Relaxed crystal structures

Sr2TiO4 (I4/mmm), relaxed in PBE0:
{"group": "I4/mmm", "cell": {"a": 3.88, "c": 12.548}, "sites": [["Sr", "4e", 0, 0, 0.3546], ["Ti", "2a", 0, 0, 0], ["O", "4c", 0, 0.5, 0], ["O", "4e", 0, 0, 0.1573]]}

Sr2AgO2Cl (R-3m), relaxed in r2SCAN:
{"group": "R-3m", "cell": {"a": 3.98, "c": 29.077}, "sites": [["Ag", "3a", 0, 0, 0], ["Sr", "6c", 0, 0, 0.2401], ["O", "6c", 0, 0, 0.07], ["Cl", "3b", 0, 0, 0.5]]}

LiSr2O2Cl (R-3m), relaxed in r2SCAN:
{"group": "R-3m", "cell": {"a": 3.906, "c": 28.642}, "sites": [["Li", "3a", 0, 0, 0], ["Sr", "6c", 0, 0, 0.2421], ["O", "6c", 0, 0, 0.0621], ["Cl", "3b", 0, 0, 0.5]]}
